Relaxed structures from a DFT study of interstitial H near the interface of Si3N4 on the polar faces of Al0.25Ga0.75N

They can include metastable forms and reference structures, such as a clean host or a free molecule. Learned potentials proposed many of the starting structures, and made any amorphous part.

A periodic cell (Al40Ga110H43N292Si100, charge -1), relaxed in HSE06:
585
Lattice="11.0371 11.4701 0 -11.9201 11.4701 0 -0.3003 -0.2072 23.7841" pbc="T T T"
H -4.182 10.319 0.018
H 7.299 10.352 0.011
N 0.041 6.633 0.534
N -1.72 12.671 0.466
N 9.757 12.674 0.474
N -0.399 18.107 0.518
N -2.303 4.411 0.678
N -2.749 15.881 0.664
N 0.752 3.524 0.836
N 2.119 8.905 0.849
N -0.915 9.684 0.829
N -7.174 11.079 0.768
N 4.304 11.079 0.769
N -4.937 13.451 0.781
N 6.548 13.456 0.8
N -8.088 14.188 0.831
N 3.389 14.187 0.832
N 0.31 14.995 0.827
N -5.834 16.499 0.756
N 5.651 16.498 0.764
N 1.685 20.379 0.834
N -1.356 21.159 0.818
N -3.171 7.375 0.92
N -6.233 8.044 0.912
N 5.235 8.043 0.904
N 2.666 17.272 0.938
N -3.619 18.85 0.899
N 3.1 5.809 0.96
N -4.007 10.423 1.005
N 7.472 10.433 0.999
N -10.283 11.888 0.957
N 1.192 11.892 0.959
Ga -3.183 13.966 1.232
Ga 8.3 13.969 1.248
Ga -1.337 7.861 1.337
Al -2.226 10.973 1.321
Al 9.254 10.97 1.326
Ga -1.782 19.335 1.321
Al 0.406 1.679 1.36
Ga -0.525 4.873 1.396
Ga -3.643 5.576 1.444
Ga 1.79 7.054 1.379
Al 0.837 10.197 1.43
Ga -5.382 11.749 1.421
Ga 6.095 11.75 1.428
Ga -8.558 12.366 1.439
Ga 2.918 12.368 1.441
Al -0.037 13.158 1.363
Ga -6.23 14.666 1.399
Ga 5.243 14.664 1.402
Ga -0.97 16.346 1.383
Ga -4.088 17.051 1.428
Ga 1.358 18.524 1.355
Al 0.396 21.661 1.427
Ga 2.581 4.098 1.461
Al 4.764 6.27 1.457
Ga -4.49 8.634 1.546
Ga 6.981 8.64 1.523
Ga -7.577 9.332 1.495
Ga 3.899 9.333 1.497
Ga 2.133 15.57 1.462
Al 4.322 17.74 1.451
N -2.25 10.936 3.235
N 9.229 10.935 3.239
N -3.133 13.969 3.222
N 0.357 1.757 3.274
N -0.513 4.847 3.308
N -1.374 7.841 3.295
N 0.859 10.084 3.335
N -0.085 13.241 3.277
N 8.35 13.985 3.255
N -0.962 16.325 3.284
N -4.096 17.022 3.341
N 1.314 18.593 3.335
N -1.819 19.314 3.269
N 0.417 21.546 3.332
N 2.576 4.057 3.406
N -3.65 5.547 3.366
N -6.648 6.331 3.369
N 4.828 6.331 3.375
N 1.734 7.115 3.374
N 6.933 8.628 3.423
N -7.575 9.326 3.417
N 3.892 9.328 3.419
N -5.393 11.675 3.366
N 6.081 11.682 3.371
N -8.427 12.428 3.384
N 3.048 12.432 3.385
N -6.255 14.797 3.356
N 5.215 14.796 3.358
N 2.123 15.533 3.407
N -4.527 8.614 3.452
Al 3.047 5.832 3.926
Ga -0.932 9.65 3.935
Ga -10.235 11.913 3.922
Ga 1.239 11.93 3.925
Ga -1.823 12.717 3.941
Ga 9.656 12.707 3.947
Ga -4.921 13.484 3.928
Ga 6.552 13.487 3.932
Ga -2.724 15.746 3.921
Al 2.601 17.305 3.921
Ga 0.806 3.519 3.968
Ga -2.274 4.285 3.953
Ga -0.031 6.608 3.995
Ga -3.146 7.342 3.98
Al -6.261 8.081 4.014
Al 5.215 8.084 4.012
Al 2.137 8.86 4.001
Ga -4.024 10.438 3.971
Ga 7.45 10.435 3.969
Ga -7.132 11.146 4.036
Ga 4.341 11.149 4.038
Ga -8.011 14.229 3.993
Ga 3.451 14.235 3.994
Ga 0.341 15.016 3.994
Al -5.817 16.533 3.99
Al 5.647 16.528 3.975
Ga -0.457 18.088 3.961
Ga -3.6 18.823 3.953
Al 1.702 20.325 3.994
Ga -1.376 21.101 3.953
N -2.698 15.691 5.831
N 2.58 17.315 5.846
N -1.382 1.219 5.897
N 0.777 3.542 5.922
N -2.223 4.296 5.902
N -5.364 5.043 5.86
N 3.004 5.844 5.851
N -0.028 6.556 5.944
N -3.139 7.358 5.915
N -6.28 8.13 5.894
N 5.177 8.136 5.89
N -9.296 8.864 5.894
N 2.158 8.858 5.901
N -0.942 9.646 5.885
N -4.055 10.453 5.922
N 7.416 10.47 5.919
N -10.228 11.925 5.894
N 1.244 11.946 5.896
N -1.821 12.682 5.891
N -4.944 13.415 5.897
N 6.541 13.435 5.902
N -8.021 14.222 5.932
N 3.441 14.231 5.935
N 0.289 15.06 5.945
N -5.786 16.522 5.871
N -0.38 18.06 5.865
N -3.638 18.878 5.857
N -1.393 21.083 5.898
N -7.108 11.13 5.985
N 4.363 11.136 5.988
Ga -2.716 2.492 6.512
Ga 2.574 4.052 6.521
Al -0.492 4.798 6.524
Ga -3.601 5.555 6.498
Ga -6.698 6.319 6.517
Ga 4.795 6.316 6.513
Al 1.727 7.095 6.491
Ga -1.362 7.871 6.535
Ga -4.5 8.643 6.505
Ga 6.965 8.654 6.493
Al -7.579 9.368 6.524
Al 3.89 9.368 6.524
Ga -10.661 10.128 6.545
Ga 0.829 10.157 6.548
Ga -2.265 10.914 6.544
Ga 9.218 10.891 6.542
Al -5.374 11.682 6.532
Al 6.104 11.688 6.532
Ga -3.165 13.953 6.498
Ga -6.238 14.744 6.531
Ga 5.218 14.733 6.533
Ga 2.094 15.535 6.525
Ga -3.946 17.053 6.527
Al 1.304 18.572 6.476
Ga 0.385 1.731 6.556
Ga -8.467 12.434 6.562
Ga 3.004 12.444 6.565
Ga -0.068 13.244 6.559
Al -1.047 16.387 6.574
Ga -1.825 19.224 6.563
H -2.22 17.529 7.213
N -0.487 4.79 8.421
N -3.65 5.554 8.435
N 1.723 7.095 8.382
N 6.948 8.624 8.445
N -7.553 9.328 8.416
N 3.923 9.328 8.416
N -5.382 11.685 8.438
N 6.096 11.686 8.438
N -3.161 13.974 8.449
N 1.286 18.564 8.376
N 0.418 1.701 8.529
N -2.721 2.505 8.455
N 2.61 4.007 8.483
N -6.648 6.315 8.478
N 4.816 6.315 8.478
N -1.373 7.91 8.477
N -4.531 8.625 8.451
N -10.625 10.197 8.522
N 0.847 10.187 8.522
N -2.267 10.914 8.497
N 9.211 10.923 8.498
N -8.496 12.47 8.525
N 2.984 12.47 8.529
N -0.019 13.158 8.533
N -6.296 14.747 8.494
N 5.195 14.753 8.492
N 2.182 15.474 8.489
N -0.882 16.217 8.492
N -4.134 17.01 8.477
N -1.8 19.422 8.525
Ga -2.279 4.31 9.028
Ga -0.039 6.602 9.025
Ga -3.165 7.359 9.016
Al -6.255 8.088 9.028
Al 5.228 8.086 9.025
Ga -2.714 15.794 9.028
Ga -0.49 18.066 9.027
Ga -3.594 18.818 9.013
Ga -1.392 1.237 9.106
Ga 0.844 3.514 9.128
Al -5.371 5.032 9.051
Ga 3.02 5.815 9.088
Ga -9.328 8.853 9.104
Ga 2.156 8.855 9.107
Ga -4.051 10.409 9.084
Ga 7.431 10.402 9.08
Ga -7.167 11.133 9.062
Ga 4.313 11.132 9.062
Ga -1.831 12.712 9.104
Ga -4.935 13.473 9.086
Ga 6.542 13.467 9.09
Al -8.023 14.225 9.1
Al 3.462 14.228 9.102
Al -5.832 16.497 9.061
Ga 2.576 17.284 9.088
Ga -0.919 9.694 9.189
Al -10.199 11.923 9.164
Al 1.277 11.92 9.166
Ga 0.422 14.966 9.153
Ga -1.355 21.178 9.2
N -5.349 4.999 10.946
N -3.136 7.379 10.926
N -6.266 8.083 10.918
N 5.211 8.082 10.917
N -3.58 18.849 10.93
N -2.283 4.312 10.954
N 2.96 5.84 11.039
N -0.02 6.64 10.95
N -4.048 10.409 11.05
N 7.432 10.409 11.049
N -7.212 11.045 11.005
N 4.267 11.044 11.005
N -8.021 14.232 11.003
N 3.466 14.232 11.005
N -2.726 15.779 10.961
N -5.806 16.465 10.959
N 2.524 17.31 11.04
N -0.456 18.11 10.959
N -1.41 1.297 11.052
N 0.819 3.497 11.127
N -9.301 8.806 11.078
N 2.178 8.803 11.078
N -10.231 11.923 11.091
N 1.249 11.917 11.094
N -1.851 12.763 11.053
N -4.883 13.448 11.063
N 6.599 13.449 11.063
N -0.921 9.752 11.211
N 0.39 14.951 11.159
N -1.36 21.233 11.228
Ga -0.51 4.864 11.524
Ga -0.948 16.329 11.517
Al 0.354 1.708 11.643
Al -2.691 2.577 11.576
Ga -3.617 5.618 11.581
Ga -6.697 6.269 11.556
Ga 4.778 6.27 11.56
Ga -1.382 7.899 11.602
Ga -4.496 8.594 11.564
Ga 6.984 8.591 11.562
Al -7.554 9.262 11.597
Al 3.927 9.262 11.597
Ga -5.455 11.637 11.59
Ga 6.026 11.634 11.59
Al -3.134 14.048 11.575
Ga -6.254 14.695 11.628
Ga 5.23 14.697 11.626
Ga -4.062 17.085 11.575
Ga -1.822 19.37 11.597
Al 1.667 7.07 11.675
Ga -2.347 11.027 11.749
Ga -8.444 12.435 11.702
Ga 3.038 12.435 11.702
Al -0.088 13.169 11.657
Al 1.227 18.54 11.675
Ga 2.603 4.056 11.778
Ga 9.133 11.027 11.752
Ga 2.166 15.524 11.786
Ga -10.537 10.117 11.865
Ga 0.943 10.115 11.863
H 0.237 1.514 13.224
H -0.218 12.943 13.234
H -8.2 12.592 13.288
H 3.279 12.593 13.288
N -2.537 2.945 13.385
N -5.824 11.492 13.426
N 5.655 11.494 13.425
N -2.978 14.411 13.385
N -0.683 5.198 13.454
N -3.402 5.766 13.497
N -6.466 6.101 13.456
N 5.001 6.104 13.46
N 1.387 7.155 13.549
N -1.493 7.811 13.496
N -4.503 8.275 13.453
N 6.973 8.275 13.453
N -1.125 16.667 13.452
N -3.848 17.234 13.496
N -1.935 19.28 13.495
N -7.425 8.684 13.555
N 4.052 8.687 13.555
N 0.947 18.625 13.551
N 2.947 4.276 13.659
N -6.352 14.606 13.737
N 5.131 14.608 13.734
N 2.512 15.75 13.663
N -9.904 9.833 13.818
N 1.57 9.83 13.817
N -2.902 11.473 13.81
N 8.576 11.477 13.811
H -0.018 4.534 13.875
Si -2.326 4.564 13.928
H -7.218 9.618 13.943
H 4.258 9.62 13.943
H -5.381 14.861 13.947
H 6.102 14.86 13.948
Si -2.768 16.034 13.923
H -0.46 16.003 13.871
Si -3.088 7.408 14.007
Si -5.994 7.612 14.04
Si 5.484 7.613 14.041
Si -3.53 18.875 14.002
Si -0.22 6.839 14.114
Si -0.663 18.307 14.109
Si -7.373 16.121 14.215
Si 4.111 16.122 14.217
H 0.448 2.65 14.305
Si 2.379 8.346 14.313
H 0.012 14.115 14.303
Si 1.937 19.816 14.313
H -2.162 10.981 14.359
H 9.315 10.983 14.359
Si -4.524 11.194 14.489
Si 6.954 11.195 14.489
Si -6.313 12.822 14.452
Si 5.166 12.823 14.451
Si -3.079 13.195 14.567
Si 8.398 13.196 14.568
N 0.553 3.389 15.01
N 0.116 14.855 15.007
Si 2.172 3.906 15.124
Si -10.581 10.605 15.111
Si 0.898 10.604 15.111
Si 1.734 15.375 15.124
N -4.659 12.859 15.152
N 6.819 12.861 15.152
N -10.394 12.277 15.381
N 1.088 12.275 15.383
N -0.805 10.653 15.533
N -1.246 22.125 15.532
N -2.274 4.318 15.596
N -2.715 15.786 15.592
N -3.02 7.854 15.715
N -8.554 14.216 15.709
N 2.928 14.215 15.709
N -3.461 19.325 15.712
N -1.379 1.84 15.768
N -5.795 7.656 15.753
N 5.684 7.657 15.754
N -4.894 10.181 15.789
N 6.585 10.182 15.789
N -7.262 11.947 15.771
N 4.218 11.946 15.771
N -1.819 13.308 15.768
N -0.392 6.789 15.867
N -7.225 16.308 15.949
N 4.259 16.309 15.95
N -0.832 18.259 15.864
Si -0.862 3.46 16.025
N -8.674 8.049 16.007
N 2.804 8.048 16.006
Si -1.302 14.93 16.02
Si -0.097 0.811 16.135
Si -0.537 12.281 16.135
Si -8.897 12.654 16.143
Si 2.585 12.654 16.145
H -2.436 5.109 16.203
H -2.875 16.578 16.198
N 1.94 5.255 16.253
Si -4.449 8.591 16.289
Si 7.031 8.591 16.287
N 1.501 16.724 16.253
Si -1.677 7.583 16.748
Si -7.11 7.934 16.746
Si 4.369 7.934 16.746
Si -2.118 19.053 16.744
N -10.197 10.025 16.75
N 1.281 10.022 16.75
Si -6.212 10.871 16.776
Si 5.267 10.87 16.776
Si -7.392 14.819 16.842
Si 4.09 14.819 16.842
H -5.513 13.529 16.923
H 5.968 13.527 16.925
Si 0.486 5.753 17.006
Si 0.045 17.223 17.002
Si 3.433 5.399 17.055
Si 2.994 16.868 17.055
Si -0.369 10.202 17.151
Si -0.81 21.672 17.15
Si -8.972 9.164 17.445
Si 2.506 9.163 17.446
N -7.24 9.58 17.377
N 4.238 9.58 17.377
N -0.415 4.216 17.468
N -0.855 15.686 17.463
N -6.237 13.834 17.579
N 5.245 13.834 17.58
H -4.67 6.055 17.697
H -5.111 17.525 17.691
N -1.183 8.917 17.788
N -9.333 12.831 17.788
N 2.15 12.83 17.789
N -1.625 20.387 17.786
N -0.148 0.317 17.86
N -2.079 6.434 17.944
N -0.587 11.787 17.86
N -2.52 17.903 17.94
N 4.047 6.708 17.951
N -4.402 8.773 18.005
N 7.077 8.774 18.003
N -5.081 11.596 18.032
N 6.398 11.596 18.032
N 3.608 18.177 17.951
N 3.49 4.011 18.061
N 3.053 15.481 18.061
H -9.892 12.096 18.191
H 1.588 12.096 18.19
N 0.6 6.75 18.439
N 0.16 18.22 18.435
H -3.178 13.616 18.524
H 8.301 13.617 18.529
Si -3.991 17.467 18.645
Si -3.55 5.997 18.651
Si -4.116 10.366 18.73
Si 7.363 10.365 18.729
Si -9.249 14.205 18.796
Si 2.232 14.205 18.796
Si -1.419 3.895 18.906
Si -1.861 15.365 18.9
N -1.829 2.213 18.979
Si -6.022 12.756 19.008
Si 5.459 12.756 19.01
N -2.271 13.683 18.975
N -3.125 4.434 19.2
Si -0.912 6.517 19.228
N -9.371 8.848 19.182
N 2.107 8.847 19.184
N -3.568 15.903 19.194
Si -1.353 17.987 19.223
Si -1.116 0.688 19.277
Si -1.557 12.159 19.275
N -2.505 10.677 19.351
N 8.973 10.676 19.351
Si -1.374 9.301 19.487
Si -1.816 20.771 19.484
Si -4.98 8.129 19.568
Si 6.498 8.129 19.566
Si 4.27 6.283 19.67
Si 3.828 17.753 19.67
N 1.3 3.035 19.827
Si 1.6 7.268 19.787
N -6.943 11.409 19.809
N 4.537 11.411 19.81
N 0.859 14.504 19.822
Si 1.158 18.738 19.783
N -0.548 4.982 19.932
N -0.989 16.451 19.925
N -8.104 13.766 19.974
N 3.374 13.769 19.979
N -6.501 16.379 20.023
N 4.98 16.38 20.027
N 2.56 5.865 20.126
N -3.983 6.866 20.1
N -6.587 7.93 20.119
N 4.892 7.93 20.118
N 2.119 17.334 20.122
N -4.425 18.334 20.095
N -1.585 7.778 20.17
N -4.842 9.757 20.169
N 6.636 9.758 20.167
N -5.526 13.96 20.221
N 5.955 13.96 20.224
N -2.026 19.248 20.165
Si -4.375 4.059 20.296
Si -4.818 15.53 20.29
N -0.028 9.893 20.436
Si -9.762 10.066 20.421
Si 1.718 10.066 20.422
N -9.784 11.793 20.358
N 1.696 11.792 20.357
N -0.47 21.364 20.433
Si 1.124 4.662 20.47
Si 0.682 16.131 20.464
Si -7.028 14.841 20.61
Si 4.452 14.842 20.614
Si -6.697 9.746 20.651
Si 4.782 9.746 20.651
Si -8.151 12.205 20.653
Si 3.329 12.207 20.654
Si 1.126 1.603 20.907
Si 0.686 13.073 20.904
N -0.491 0.938 20.999
H -0.384 10.707 20.95
N -0.931 12.406 20.995
H -0.828 22.175 20.95
Si -2.789 7.377 21.32
H 0.147 8.223 21.348
Si -3.23 18.844 21.314
H -0.294 19.692 21.342
N 0.693 7.364 21.399
N 0.252 18.833 21.39
N -8.34 9.894 21.516
N 3.14 9.893 21.516
Si -4.219 10.095 21.767
Si 7.261 10.092 21.765
N -4.132 4.326 22.034
N -3.547 11.747 22.017
N 7.932 11.747 22.019
N -4.577 15.797 22.026
N 0.771 4.83 22.183
N -1.936 6.031 22.212
N -3.282 8.744 22.174
N 8.198 8.743 22.166
N 0.329 16.299 22.174
N -2.378 17.499 22.201
N -5.95 10.153 22.251
N 5.53 10.153 22.251
H -4.351 12.295 22.34
H 7.127 12.294 22.34
N -7.855 12.414 22.329
N 3.625 12.414 22.331
N -7.418 15.117 22.263
N 4.066 15.115 22.268
Si -1.668 1.255 22.382
N 1.666 2.299 22.394
N -1.371 3.035 22.383
H -6.014 6.138 22.392
H 5.462 6.139 22.384
Si -2.108 12.724 22.378
N 1.226 13.769 22.39
N -1.812 14.504 22.374
Si -0.169 6.24 22.496
Si -0.611 17.71 22.488
Si -2.522 4.406 22.69
Si -2.965 15.875 22.681
Si -7.428 10.832 22.805
Si 4.051 10.832 22.806
Si -6.161 16.221 22.789
Si 5.321 16.22 22.796
Si 0.367 3.35 22.898
Si -8.5 13.885 22.896
Si 2.978 13.885 22.897
Si -0.074 14.82 22.891
H 1.885 8.686 23.613
H -1.259 9.46 23.591
H 1.454 20.175 23.599
H -1.698 20.944 23.581
H -3.525 7.33 23.695
H -6.502 7.888 23.678
H 4.952 7.88 23.669
H -3.971 18.807 23.675
